Relaxed surfaces of Ca3Ga4O9 (Cmm2)

Miller indices refer to the conventional cell with roughly a = 14.4 Å, b = 16.8 Å, c = 5.3 Å. A slab's termination, or an adsorbate's site, needn't be the most stable one. Unless it was free, the lattice is the bulk crystal's, which may come from another functional.

A (110) slab with OH added as an adsorbate (18 Ca, 24 Ga, 1 H and 55 O atoms, net moment 0.9 μB), relaxed in r2SCAN with the first 50 atoms held:
98
Lattice="10.6168 0 0 0 11.0371 0 0 0 25.9234" pbc="T T F"
O 6.095 10.191 6.183
O 1.617 5.534 6.896
Ga 7 0.338 7.029
O 1.176 2.203 7.093
O 3.76 7.494 7.09
O 6.514 2.108 7.168
Ga 2.812 1.506 7.268
O 8.933 7.907 7.319
Ga 1.845 3.895 7.566
Ca 10.069 5.951 7.621
O 3.621 3.115 7.655
Ga 7.658 3.331 7.698
O 9.316 3.772 7.693
Ca 4.898 9.275 7.734
O 3.193 10.898 7.747
O 8.687 0.158 7.821
Ca 4.975 5.78 7.766
Ca 10.357 9.529 7.907
Ga 2.339 6.93 7.998
O 0.822 7.629 8.693
Ga 7.889 7.719 8.75
O 6.113 7.457 8.795
O 6.554 4.296 8.855
O 6.157 0.01 9.185
Ca 10.431 2.161 9.199
Ca 5.155 2.283 9.295
O 1.128 4.081 9.266
O 3.359 6.04 9.418
Ga 2.535 10.664 9.508
Ga 7.934 10.825 9.482
O 0.751 10.914 9.505
O 8.759 6.263 9.585
O 8.505 9.102 10.033
Ga 7.657 4.964 10.223
O 3.41 9.16 10.152
O 3.465 0.98 10.417
Ga 2.337 4.859 10.385
O 8.816 0.928 10.578
Ca 10.542 7.222 10.776
Ca 5.005 7.293 10.781
O 8.764 3.684 10.923
O 3.582 3.666 11.027
O 6.146 2.145 11.397
O 0.84 2.134 11.52
Ga 2.627 2.174 11.545
Ga 7.933 2.183 11.605
O 6.562 5.531 11.631
Ca 5.258 10.98 11.584
Ca 10.566 0.057 11.839
O 1.254 5.506 11.793
Ga 2.611 8.844 11.809
O 6.144 8.905 11.882
Ga 7.925 8.852 11.882
O 0.825 8.913 12.022
O 8.875 7.356 12.405
O 3.448 7.35 12.486
Ca 10.321 3.81 12.633
Ca 5.218 3.826 12.662
O 3.496 10.113 12.818
O 8.78 10.043 13.006
Ga 7.624 6.167 13.061
Ga 2.325 6.107 13.232
O 8.732 1.846 13.277
O 3.224 1.957 13.369
O 6.042 0.133 13.926
Ga 2.705 0.252 13.913
Ga 7.823 0.343 13.899
O 3.41 4.768 13.851
O 8.634 4.979 14.03
Ca 10.434 8.608 14.121
O 6.374 6.915 14.162
Ca 4.94 8.764 14.297
O 0.93 0.014 14.361
O 1.112 6.693 14.488
O 0.773 3.476 14.621
Ga 2.558 3.312 14.667
O 6.079 3.415 14.749
Ga 7.608 4.114 15.435
Ca 5.092 1.509 15.543
Ca 10.131 1.764 15.539
O 3.409 10.896 15.592
O 8.504 0.101 15.676
O 3.822 7.248 15.67
O 8.849 7.902 15.743
Ca 4.662 5.12 15.839
Ca 10.341 5.181 15.791
Ga 7.097 7.11 15.86
Ga 2.088 7.342 16.015
O 3.573 3.059 16.112
Ga 8.033 9.499 16.103
O 1.102 8.864 16.245
Ga 1.684 10.545 16.169
O 9.001 3.441 16.325
O 6.404 8.803 16.331
O 6.864 5.482 16.555
O 1.411 5.996 17.142
O 0.929 0.782 17.243
H 1.568 6.089 18.083

A (110) slab with OH added as an adsorbate (18 Ca, 24 Ga, 1 H and 55 O atoms, net moment 1 μB), relaxed in r2SCAN with the first 50 atoms held:
98
Lattice="10.6168 0 0 0 11.0371 0 0 0 25.9234" pbc="T T F"
O 6.095 10.191 6.183
O 1.617 5.534 6.896
Ga 7 0.338 7.029
O 1.176 2.203 7.093
O 3.76 7.494 7.09
O 6.514 2.108 7.168
Ga 2.812 1.506 7.268
O 8.933 7.907 7.319
Ga 1.845 3.895 7.566
Ca 10.069 5.951 7.621
O 3.621 3.115 7.655
Ga 7.658 3.331 7.698
O 9.316 3.772 7.693
Ca 4.898 9.275 7.734
O 3.193 10.898 7.747
O 8.687 0.158 7.821
Ca 4.975 5.78 7.766
Ca 10.357 9.529 7.907
Ga 2.339 6.93 7.998
O 0.822 7.629 8.693
Ga 7.889 7.719 8.75
O 6.113 7.457 8.795
O 6.554 4.296 8.855
O 6.157 0.01 9.185
Ca 10.431 2.161 9.199
Ca 5.155 2.283 9.295
O 1.128 4.081 9.266
O 3.359 6.04 9.418
Ga 2.535 10.664 9.508
Ga 7.934 10.825 9.482
O 0.751 10.914 9.505
O 8.759 6.263 9.585
O 8.505 9.102 10.033
Ga 7.657 4.964 10.223
O 3.41 9.16 10.152
O 3.465 0.98 10.417
Ga 2.337 4.859 10.385
O 8.816 0.928 10.578
Ca 10.542 7.222 10.776
Ca 5.005 7.293 10.781
O 8.764 3.684 10.923
O 3.582 3.666 11.027
O 6.146 2.145 11.397
O 0.84 2.134 11.52
Ga 2.627 2.174 11.545
Ga 7.933 2.183 11.605
O 6.562 5.531 11.631
Ca 5.258 10.98 11.584
Ca 10.566 0.057 11.839
O 1.254 5.506 11.793
Ga 2.632 8.865 11.836
Ga 7.924 8.842 11.851
O 6.141 8.904 11.91
O 0.843 8.914 12.052
O 8.886 7.357 12.394
O 3.447 7.346 12.47
Ca 10.315 3.778 12.628
Ca 5.232 3.811 12.652
O 3.522 10.105 12.89
O 8.781 10.053 12.914
Ga 7.632 6.172 13.047
Ga 2.349 6.079 13.186
O 8.718 1.833 13.282
O 3.222 1.983 13.384
O 3.459 4.798 13.842
O 6.053 0.156 13.943
Ga 2.71 0.275 13.947
Ga 7.859 0.27 13.956
O 8.655 4.971 13.984
Ca 10.334 8.698 14.119
O 6.439 6.942 14.177
Ca 5.249 8.918 14.311
O 0.924 0.083 14.358
O 1.238 6.722 14.548
O 0.79 3.594 14.63
Ga 2.572 3.369 14.684
O 6.105 3.437 14.744
Ga 7.623 4.14 15.433
Ca 10.076 1.814 15.497
Ca 5.075 1.565 15.559
O 8.705 10.995 15.561
Ca 10.207 5.367 15.674
O 4.008 7.349 15.73
Ga 2.335 7.717 15.665
O 3.323 11.021 15.684
Ca 4.778 5.17 15.789
O 9.052 7.745 15.788
Ga 7.25 7.185 15.855
O 3.6 3.175 16.128
O 1.154 8.92 16.175
Ga 1.574 10.672 16.205
O 9.05 3.542 16.32
O 6.698 8.889 16.303
O 6.929 5.534 16.518
Ga 8.438 9.463 16.559
O 0.629 0.721 17.31
O 9.389 9.764 18.078
H 9.324 10.673 18.385

A (110) slab (18 Ca, 24 Ga and 54 O atoms), relaxed in r2SCAN with the first 50 atoms held:
96
Lattice="10.6168 0 0 0 11.0371 0 0 0 25.9234" pbc="T T F"
O 6.095 10.191 6.183
O 1.617 5.534 6.896
Ga 7 0.338 7.029
O 1.176 2.203 7.093
O 3.76 7.494 7.09
O 6.514 2.108 7.168
Ga 2.812 1.506 7.268
O 8.933 7.907 7.319
Ga 1.845 3.895 7.566
Ca 10.069 5.951 7.621
O 3.621 3.115 7.655
Ga 7.658 3.331 7.698
O 9.316 3.772 7.693
Ca 4.898 9.275 7.734
O 3.193 10.898 7.747
O 8.687 0.158 7.821
Ca 4.975 5.78 7.766
Ca 10.357 9.529 7.907
Ga 2.339 6.93 7.998
O 0.822 7.629 8.693
Ga 7.889 7.719 8.75
O 6.113 7.457 8.795
O 6.554 4.296 8.855
O 6.157 0.01 9.185
Ca 10.431 2.161 9.199
Ca 5.155 2.283 9.295
O 1.128 4.081 9.266
O 3.359 6.04 9.418
Ga 2.535 10.664 9.508
Ga 7.934 10.825 9.482
O 0.751 10.914 9.505
O 8.759 6.263 9.585
O 8.505 9.102 10.033
Ga 7.657 4.964 10.223
O 3.41 9.16 10.152
O 3.465 0.98 10.417
Ga 2.337 4.859 10.385
O 8.816 0.928 10.578
Ca 10.542 7.222 10.776
Ca 5.005 7.293 10.781
O 8.764 3.684 10.923
O 3.582 3.666 11.027
O 6.146 2.145 11.397
O 0.84 2.134 11.52
Ga 2.627 2.174 11.545
Ga 7.933 2.183 11.605
O 6.562 5.531 11.631
Ca 5.258 10.98 11.584
Ca 10.566 0.057 11.839
O 1.254 5.506 11.793
Ga 2.624 8.854 11.818
O 6.148 8.903 11.902
Ga 7.935 8.863 11.878
O 0.836 8.892 12.026
O 8.891 7.372 12.397
O 3.455 7.353 12.501
Ca 10.313 3.744 12.641
Ca 5.233 3.816 12.647
O 3.506 10.109 12.846
Ga 7.645 6.179 13.039
O 8.771 10.057 13.006
Ga 2.347 6.073 13.201
O 8.717 1.877 13.272
O 3.195 1.934 13.391
O 3.45 4.773 13.839
O 6.057 0.123 13.918
Ga 2.623 0.212 13.941
Ga 7.841 0.372 13.914
O 8.665 4.998 14.006
Ca 10.46 8.755 14.127
O 6.438 6.959 14.157
Ca 5.121 8.876 14.221
O 0.846 11.028 14.238
O 0.802 3.579 14.629
O 1.244 6.741 14.568
Ga 2.578 3.318 14.673
O 6.127 3.409 14.733
Ga 7.644 4.108 15.428
Ca 5.045 1.508 15.515
O 3.374 10.88 15.604
O 8.497 0.14 15.676
Ca 10.203 1.762 15.69
Ca 10.281 5.257 15.656
O 4.005 7.266 15.726
Ga 2.348 7.709 15.724
Ca 4.757 5.084 15.804
O 8.926 7.924 15.771
Ga 7.15 7.144 15.859
O 3.621 3.13 16.106
Ga 8.115 9.532 16.156
O 9.066 3.544 16.334
O 6.48 8.835 16.334
O 1.203 8.93 16.257
Ga 1.688 10.701 16.395
O 6.92 5.504 16.528
O 0.778 0.843 17.242

A (110) slab (18 Ca, 24 Ga and 54 O atoms), relaxed in HSE06+D4 with the first 50 atoms held:
96
Lattice="10.6168 0 0 0 11.0371 0 0 0 25.9234" pbc="T T F"
O 6.095 10.191 6.183
O 1.617 5.534 6.896
Ga 7 0.338 7.029
O 1.176 2.203 7.093
O 3.76 7.494 7.09
O 6.514 2.108 7.168
Ga 2.812 1.506 7.268
O 8.933 7.907 7.319
Ga 1.845 3.895 7.566
Ca 10.069 5.951 7.621
O 3.621 3.115 7.655
Ga 7.658 3.331 7.698
O 9.316 3.772 7.693
Ca 4.898 9.275 7.734
O 3.193 10.898 7.747
O 8.687 0.158 7.821
Ca 4.975 5.78 7.766
Ca 10.357 9.529 7.907
Ga 2.339 6.93 7.998
O 0.822 7.629 8.693
Ga 7.889 7.719 8.75
O 6.113 7.457 8.795
O 6.554 4.296 8.855
O 6.157 0.01 9.185
Ca 10.431 2.161 9.199
Ca 5.155 2.283 9.295
O 1.128 4.081 9.266
O 3.359 6.04 9.418
Ga 2.535 10.664 9.508
Ga 7.934 10.825 9.482
O 0.751 10.914 9.505
O 8.759 6.263 9.585
O 8.505 9.102 10.033
Ga 7.657 4.964 10.223
O 3.41 9.16 10.152
O 3.465 0.98 10.417
Ga 2.337 4.859 10.385
O 8.816 0.928 10.578
Ca 10.542 7.222 10.776
Ca 5.005 7.293 10.781
O 8.764 3.684 10.923
O 3.582 3.666 11.027
O 6.146 2.145 11.397
O 0.84 2.134 11.52
Ga 2.627 2.174 11.545
Ga 7.933 2.183 11.605
O 6.562 5.531 11.631
Ca 5.258 10.98 11.584
Ca 10.566 0.057 11.839
O 1.254 5.506 11.793
Ga 2.627 8.85 11.809
O 6.152 8.912 11.883
Ga 7.936 8.867 11.868
O 0.843 8.891 12.013
O 8.894 7.38 12.376
O 3.452 7.346 12.475
Ca 10.322 3.741 12.614
Ca 5.238 3.822 12.621
O 3.512 10.097 12.839
Ga 7.656 6.187 13.014
O 8.773 10.057 12.994
Ga 2.357 6.07 13.182
O 8.712 1.876 13.261
O 3.187 1.928 13.374
O 3.456 4.769 13.811
O 6.065 0.126 13.898
Ga 2.629 0.207 13.917
Ga 7.846 0.372 13.896
O 8.674 5.004 13.97
O 6.463 6.99 14.119
Ca 10.464 8.747 14.097
Ca 5.14 8.879 14.198
O 0.855 11.021 14.208
O 1.254 6.734 14.547
Ga 2.585 3.319 14.643
O 0.813 3.571 14.594
O 6.135 3.416 14.693
Ga 7.649 4.119 15.382
Ca 5.048 1.519 15.48
Ca 10.298 5.24 15.601
O 3.368 10.907 15.582
O 8.492 0.151 15.655
Ca 10.195 1.771 15.665
O 4.01 7.261 15.686
Ga 2.357 7.706 15.686
O 8.93 7.947 15.738
Ca 4.764 5.087 15.766
Ga 7.164 7.158 15.819
O 3.632 3.142 16.072
Ga 8.121 9.544 16.129
O 1.221 8.931 16.208
O 9.069 3.555 16.288
O 6.492 8.84 16.303
Ga 1.677 10.705 16.348
O 6.922 5.516 16.469
O 0.765 0.84 17.197

A (110) slab with OH added as an adsorbate (18 Ca, 24 Ga, 1 H and 55 O atoms, net moment 1 μB), relaxed in HSE06+D4 with the first 50 atoms held:
98
Lattice="10.6168 0 0 0 11.0371 0 0 0 25.9234" pbc="T T F"
O 6.095 10.191 6.183
O 1.617 5.534 6.896
Ga 7 0.338 7.029
O 1.176 2.203 7.093
O 3.76 7.494 7.09
O 6.514 2.108 7.168
Ga 2.812 1.506 7.268
O 8.933 7.907 7.319
Ga 1.845 3.895 7.566
Ca 10.069 5.951 7.621
O 3.621 3.115 7.655
Ga 7.658 3.331 7.698
O 9.316 3.772 7.693
Ca 4.898 9.275 7.734
O 3.193 10.898 7.747
O 8.687 0.158 7.821
Ca 4.975 5.78 7.766
Ca 10.357 9.529 7.907
Ga 2.339 6.93 7.998
O 0.822 7.629 8.693
Ga 7.889 7.719 8.75
O 6.113 7.457 8.795
O 6.554 4.296 8.855
O 6.157 0.01 9.185
Ca 10.431 2.161 9.199
Ca 5.155 2.283 9.295
O 1.128 4.081 9.266
O 3.359 6.04 9.418
Ga 2.535 10.664 9.508
Ga 7.934 10.825 9.482
O 0.751 10.914 9.505
O 8.759 6.263 9.585
O 8.505 9.102 10.033
Ga 7.657 4.964 10.223
O 3.41 9.16 10.152
O 3.465 0.98 10.417
Ga 2.337 4.859 10.385
O 8.816 0.928 10.578
Ca 10.542 7.222 10.776
Ca 5.005 7.293 10.781
O 8.764 3.684 10.923
O 3.582 3.666 11.027
O 6.146 2.145 11.397
O 0.84 2.134 11.52
Ga 2.627 2.174 11.545
Ga 7.933 2.183 11.605
O 6.562 5.531 11.631
Ca 5.258 10.98 11.584
Ca 10.566 0.057 11.839
O 1.254 5.506 11.793
Ga 2.61 8.847 11.8
O 6.144 8.907 11.872
Ga 7.922 8.856 11.866
O 0.827 8.913 12.012
O 8.873 7.364 12.388
O 3.445 7.354 12.465
Ca 5.22 3.834 12.629
Ca 10.338 3.817 12.601
O 3.492 10.109 12.817
Ga 7.633 6.169 13.04
O 8.774 10.043 12.991
Ga 2.334 6.11 13.214
O 8.725 1.84 13.269
O 3.221 1.957 13.358
O 3.415 4.769 13.811
O 6.038 0.137 13.903
Ga 2.705 0.26 13.894
Ga 7.814 0.34 13.876
O 8.65 4.989 13.999
O 6.385 6.918 14.133
Ca 10.41 8.568 14.078
O 0.929 0.029 14.335
Ca 4.945 8.739 14.258
O 1.106 6.679 14.456
Ga 2.568 3.327 14.647
O 0.784 3.462 14.586
O 6.099 3.424 14.691
Ga 7.616 4.117 15.389
Ca 5.075 1.546 15.485
Ca 10.107 1.768 15.463
O 3.804 7.24 15.618
O 3.374 10.946 15.591
O 8.485 0.11 15.65
Ca 10.357 5.154 15.75
O 8.837 7.927 15.704
Ca 4.68 5.124 15.784
Ga 7.109 7.115 15.823
Ga 2.075 7.33 15.977
O 3.595 3.102 16.08
Ga 8.016 9.511 16.072
Ga 1.66 10.53 16.112
O 1.094 8.854 16.189
O 9.005 3.436 16.275
O 6.401 8.797 16.297
O 6.876 5.484 16.506
O 1.387 6.004 17.113
O 0.845 0.732 17.222
H 1.554 6.079 18.05

A (110) slab with H added as an adsorbate (18 Ca, 24 Ga, 1 H and 54 O atoms, net moment 1 μB), relaxed in r2SCAN with the first 64 atoms held:
97
Lattice="10.6168 0 0 0 11.0371 0 0 0 25.9234" pbc="T T F"
O 6.095 10.191 6.183
O 1.617 5.534 6.896
Ga 7 0.337 7.028
O 1.175 2.203 7.092
O 3.761 7.494 7.091
O 6.515 2.108 7.168
Ga 2.811 1.506 7.268
O 8.933 7.906 7.319
Ga 1.845 3.895 7.566
Ca 10.07 5.951 7.621
O 3.621 3.114 7.655
Ga 7.658 3.33 7.699
O 9.316 3.772 7.694
Ca 4.898 9.275 7.734
O 3.192 10.898 7.747
O 8.687 0.158 7.821
Ca 4.976 5.78 7.766
Ca 10.358 9.529 7.907
Ga 2.34 6.93 7.997
O 0.823 7.629 8.693
O 6.113 7.457 8.795
Ga 7.889 7.719 8.75
O 6.554 4.296 8.856
O 6.156 0.01 9.185
Ca 10.431 2.161 9.2
Ca 5.155 2.283 9.295
O 1.128 4.082 9.266
O 3.36 6.04 9.418
Ga 2.535 10.664 9.509
Ga 7.934 10.825 9.482
O 0.751 10.914 9.506
O 8.76 6.263 9.585
O 8.505 9.102 10.033
Ga 7.657 4.964 10.223
O 3.41 9.161 10.153
O 3.464 0.981 10.417
Ga 2.337 4.859 10.384
O 8.815 0.928 10.577
Ca 10.542 7.222 10.776
Ca 5.005 7.293 10.781
O 8.764 3.684 10.923
O 3.582 3.666 11.027
O 6.145 2.144 11.398
O 0.84 2.134 11.52
Ga 2.627 2.174 11.545
Ga 7.933 2.183 11.605
O 6.562 5.531 11.631
Ca 5.257 10.98 11.584
Ca 10.566 0.058 11.84
O 1.254 5.506 11.793
Ga 2.625 8.854 11.819
O 6.148 8.903 11.903
Ga 7.936 8.863 11.878
O 0.837 8.893 12.026
O 8.89 7.371 12.396
O 3.456 7.353 12.5
Ca 10.313 3.744 12.642
Ca 5.234 3.815 12.647
O 3.507 10.109 12.846
Ga 7.645 6.178 13.039
O 8.773 10.057 13.006
Ga 2.349 6.073 13.2
O 8.719 1.876 13.27
O 3.196 1.935 13.39
Ga 2.714 0.233 13.937
O 6.069 0.174 13.926
O 3.438 4.77 13.864
Ga 7.871 0.311 14.001
O 8.641 4.961 13.98
O 6.414 6.917 14.15
Ca 10.327 8.719 14.158
Ca 5.213 8.907 14.293
O 0.94 0.014 14.402
O 0.779 3.598 14.639
O 1.242 6.775 14.563
Ga 2.555 3.329 14.683
O 6.079 3.428 14.762
Ga 7.604 4.145 15.434
Ca 5.097 1.521 15.539
Ca 10.104 1.837 15.572
O 3.433 10.896 15.617
O 8.704 11.034 15.633
Ca 10.18 5.401 15.651
Ga 2.314 7.735 15.732
Ca 4.747 5.138 15.812
Ga 7.228 7.18 15.821
O 3.976 7.309 15.765
O 9.037 7.7 15.772
O 3.532 3.072 16.159
O 6.637 8.886 16.209
Ga 1.682 10.681 16.21
O 9.037 3.565 16.327
O 1.178 8.954 16.353
O 6.89 5.536 16.511
Ga 8.35 9.481 16.636
O 1.111 1.091 17.156
H 1.861 1.709 17.218

A (110) slab with H added as an adsorbate (18 Ca, 24 Ga, 1 H and 54 O atoms, net moment 1 μB), relaxed in r2SCAN with the first 64 atoms held:
97
Lattice="10.6168 0 0 0 11.0371 0 0 0 25.9234" pbc="T T F"
O 6.095 10.191 6.183
O 1.617 5.534 6.896
Ga 7 0.337 7.028
O 1.175 2.203 7.092
O 3.761 7.494 7.091
O 6.515 2.108 7.168
Ga 2.811 1.506 7.268
O 8.933 7.906 7.319
Ga 1.845 3.895 7.566
Ca 10.07 5.951 7.621
O 3.621 3.114 7.655
Ga 7.658 3.33 7.699
O 9.316 3.772 7.694
Ca 4.898 9.275 7.734
O 3.192 10.898 7.747
O 8.687 0.158 7.821
Ca 4.976 5.78 7.766
Ca 10.358 9.529 7.907
Ga 2.34 6.93 7.997
O 0.823 7.629 8.693
O 6.113 7.457 8.795
Ga 7.889 7.719 8.75
O 6.554 4.296 8.856
O 6.156 0.01 9.185
Ca 10.431 2.161 9.2
Ca 5.155 2.283 9.295
O 1.128 4.082 9.266
O 3.36 6.04 9.418
Ga 2.535 10.664 9.509
Ga 7.934 10.825 9.482
O 0.751 10.914 9.506
O 8.76 6.263 9.585
O 8.505 9.102 10.033
Ga 7.657 4.964 10.223
O 3.41 9.161 10.153
O 3.464 0.981 10.417
Ga 2.337 4.859 10.384
O 8.815 0.928 10.577
Ca 10.542 7.222 10.776
Ca 5.005 7.293 10.781
O 8.764 3.684 10.923
O 3.582 3.666 11.027
O 6.145 2.144 11.398
O 0.84 2.134 11.52
Ga 2.627 2.174 11.545
Ga 7.933 2.183 11.605
O 6.562 5.531 11.631
Ca 5.257 10.98 11.584
Ca 10.566 0.058 11.84
O 1.254 5.506 11.793
Ga 2.625 8.854 11.819
O 6.148 8.903 11.903
Ga 7.936 8.863 11.878
O 0.837 8.893 12.026
O 8.89 7.371 12.396
O 3.456 7.353 12.5
Ca 10.313 3.744 12.642
Ca 5.234 3.815 12.647
O 3.507 10.109 12.846
Ga 7.645 6.178 13.039
O 8.773 10.057 13.006
Ga 2.349 6.073 13.2
O 8.719 1.876 13.27
O 3.196 1.935 13.39
O 3.448 4.777 13.839
Ga 2.715 0.237 13.948
O 6.05 0.171 13.923
Ga 7.852 0.313 13.992
O 8.662 4.974 13.982
Ca 10.323 8.692 14.143
O 6.415 6.905 14.157
Ca 5.222 8.893 14.276
O 0.933 0.031 14.409
O 0.794 3.585 14.641
O 1.237 6.749 14.558
Ga 2.575 3.342 14.689
O 6.117 3.424 14.736
Ga 7.627 4.141 15.429
Ca 10.099 1.824 15.543
O 8.664 0.015 15.632
Ca 5.09 1.546 15.553
Ca 10.198 5.379 15.661
O 3.992 7.318 15.741
Ga 2.323 7.707 15.715
O 3.365 10.96 15.664
Ca 4.782 5.152 15.776
Ga 7.234 7.179 15.827
O 9.034 7.727 15.776
O 3.617 3.153 16.121
O 6.629 8.881 16.21
Ga 1.623 10.648 16.21
O 9.053 3.553 16.328
O 1.17 8.901 16.33
O 6.924 5.531 16.515
Ga 8.341 9.489 16.62
O 0.763 0.803 17.275
H 0.275 0.389 17.993

A (110) slab (18 Ca, 24 Ga and 54 O atoms), relaxed in HSE06+D4 with the first 64 atoms held:
96
Lattice="10.6168 0 0 0 11.0371 0 0 0 25.9234" pbc="T T F"
O 6.095 10.191 6.183
O 1.617 5.534 6.896
Ga 7 0.337 7.028
O 1.175 2.203 7.092
O 3.761 7.494 7.091
O 6.515 2.108 7.168
Ga 2.811 1.506 7.268
O 8.933 7.906 7.319
Ga 1.845 3.895 7.566
Ca 10.07 5.951 7.621
O 3.621 3.114 7.655
Ga 7.658 3.33 7.699
O 9.316 3.772 7.694
Ca 4.898 9.275 7.734
O 3.192 10.898 7.747
O 8.687 0.158 7.821
Ca 4.976 5.78 7.766
Ca 10.358 9.529 7.907
Ga 2.34 6.93 7.997
O 0.823 7.629 8.693
O 6.113 7.457 8.795
Ga 7.889 7.719 8.75
O 6.554 4.296 8.856
O 6.156 0.01 9.185
Ca 10.431 2.161 9.2
Ca 5.155 2.283 9.295
O 1.128 4.082 9.266
O 3.36 6.04 9.418
Ga 2.535 10.664 9.509
Ga 7.934 10.825 9.482
O 0.751 10.914 9.506
O 8.76 6.263 9.585
O 8.505 9.102 10.033
Ga 7.657 4.964 10.223
O 3.41 9.161 10.153
O 3.464 0.981 10.417
Ga 2.337 4.859 10.384
O 8.815 0.928 10.577
Ca 10.542 7.222 10.776
Ca 5.005 7.293 10.781
O 8.764 3.684 10.923
O 3.582 3.666 11.027
O 6.145 2.144 11.398
O 0.84 2.134 11.52
Ga 2.627 2.174 11.545
Ga 7.933 2.183 11.605
O 6.562 5.531 11.631
Ca 5.257 10.98 11.584
Ca 10.566 0.058 11.84
O 1.254 5.506 11.793
Ga 2.625 8.854 11.819
O 6.148 8.903 11.903
Ga 7.936 8.863 11.878
O 0.837 8.893 12.026
O 8.89 7.371 12.396
O 3.456 7.353 12.5
Ca 10.313 3.744 12.642
Ca 5.234 3.815 12.647
O 3.507 10.109 12.846
Ga 7.645 6.178 13.039
O 8.773 10.057 13.006
Ga 2.349 6.073 13.2
O 8.719 1.876 13.27
O 3.196 1.935 13.39
O 3.45 4.771 13.824
O 6.062 0.13 13.902
Ga 2.632 0.216 13.931
Ga 7.843 0.376 13.903
O 8.669 4.999 13.993
O 6.444 6.97 14.141
Ca 10.456 8.742 14.11
Ca 5.13 8.871 14.201
O 0.859 11.025 14.24
O 0.809 3.572 14.612
O 1.245 6.733 14.561
Ga 2.583 3.32 14.659
O 6.134 3.413 14.713
Ga 7.644 4.118 15.409
Ca 5.044 1.516 15.494
Ca 10.295 5.24 15.626
O 3.366 10.904 15.595
O 8.482 0.153 15.664
Ca 10.187 1.773 15.685
O 4 7.259 15.703
Ga 2.348 7.708 15.702
O 8.916 7.947 15.746
Ca 4.759 5.089 15.782
Ga 7.152 7.157 15.838
O 3.63 3.144 16.087
Ga 8.107 9.546 16.133
O 1.208 8.93 16.217
O 9.065 3.557 16.314
O 6.479 8.841 16.308
Ga 1.661 10.707 16.341
O 6.916 5.516 16.495
O 0.759 0.838 17.209

A (110) slab with H added as an adsorbate (18 Ca, 24 Ga, 1 H and 54 O atoms, net moment 1 μB), relaxed in HSE06+D4 with the first 64 atoms held:
97
Lattice="10.6168 0 0 0 11.0371 0 0 0 25.9234" pbc="T T F"
O 6.095 10.191 6.183
O 1.617 5.534 6.896
Ga 7 0.337 7.028
O 1.175 2.203 7.092
O 3.761 7.494 7.091
O 6.515 2.108 7.168
Ga 2.811 1.506 7.268
O 8.933 7.906 7.319
Ga 1.845 3.895 7.566
Ca 10.07 5.951 7.621
O 3.621 3.114 7.655
Ga 7.658 3.33 7.699
O 9.316 3.772 7.694
Ca 4.898 9.275 7.734
O 3.192 10.898 7.747
O 8.687 0.158 7.821
Ca 4.976 5.78 7.766
Ca 10.358 9.529 7.907
Ga 2.34 6.93 7.997
O 0.823 7.629 8.693
O 6.113 7.457 8.795
Ga 7.889 7.719 8.75
O 6.554 4.296 8.856
O 6.156 0.01 9.185
Ca 10.431 2.161 9.2
Ca 5.155 2.283 9.295
O 1.128 4.082 9.266
O 3.36 6.04 9.418
Ga 2.535 10.664 9.509
Ga 7.934 10.825 9.482
O 0.751 10.914 9.506
O 8.76 6.263 9.585
O 8.505 9.102 10.033
Ga 7.657 4.964 10.223
O 3.41 9.161 10.153
O 3.464 0.981 10.417
Ga 2.337 4.859 10.384
O 8.815 0.928 10.577
Ca 10.542 7.222 10.776
Ca 5.005 7.293 10.781
O 8.764 3.684 10.923
O 3.582 3.666 11.027
O 6.145 2.144 11.398
O 0.84 2.134 11.52
Ga 2.627 2.174 11.545
Ga 7.933 2.183 11.605
O 6.562 5.531 11.631
Ca 5.257 10.98 11.584
Ca 10.566 0.058 11.84
O 1.254 5.506 11.793
Ga 2.625 8.854 11.819
O 6.148 8.903 11.903
Ga 7.936 8.863 11.878
O 0.837 8.893 12.026
O 8.89 7.371 12.396
O 3.456 7.353 12.5
Ca 10.313 3.744 12.642
Ca 5.234 3.815 12.647
O 3.507 10.109 12.846
Ga 7.645 6.178 13.039
O 8.773 10.057 13.006
Ga 2.349 6.073 13.2
O 8.719 1.876 13.27
O 3.196 1.935 13.39
O 3.436 4.767 13.85
Ga 2.714 0.235 13.927
O 6.074 0.183 13.909
Ga 7.873 0.314 13.991
O 8.642 4.963 13.969
O 6.417 6.929 14.132
Ca 10.32 8.704 14.133
Ca 5.224 8.907 14.273
O 0.945 0.016 14.385
O 0.784 3.59 14.627
O 1.244 6.769 14.558
Ga 2.558 3.328 14.669
O 6.081 3.429 14.742
Ga 7.598 4.15 15.413
Ca 5.093 1.527 15.511
O 8.692 0.015 15.627
Ca 10.095 1.838 15.565
Ca 10.179 5.384 15.638
O 3.424 10.911 15.605
O 3.973 7.3 15.747
Ga 2.318 7.739 15.711
Ca 4.743 5.137 15.794
Ga 7.219 7.193 15.801
O 9.023 7.721 15.751
O 3.542 3.085 16.141
O 6.63 8.895 16.182
Ga 1.676 10.683 16.189
O 9.03 3.568 16.304
O 1.192 8.956 16.331
O 6.883 5.545 16.477
Ga 8.343 9.49 16.61
O 1.104 1.088 17.136
H 1.85 1.704 17.205
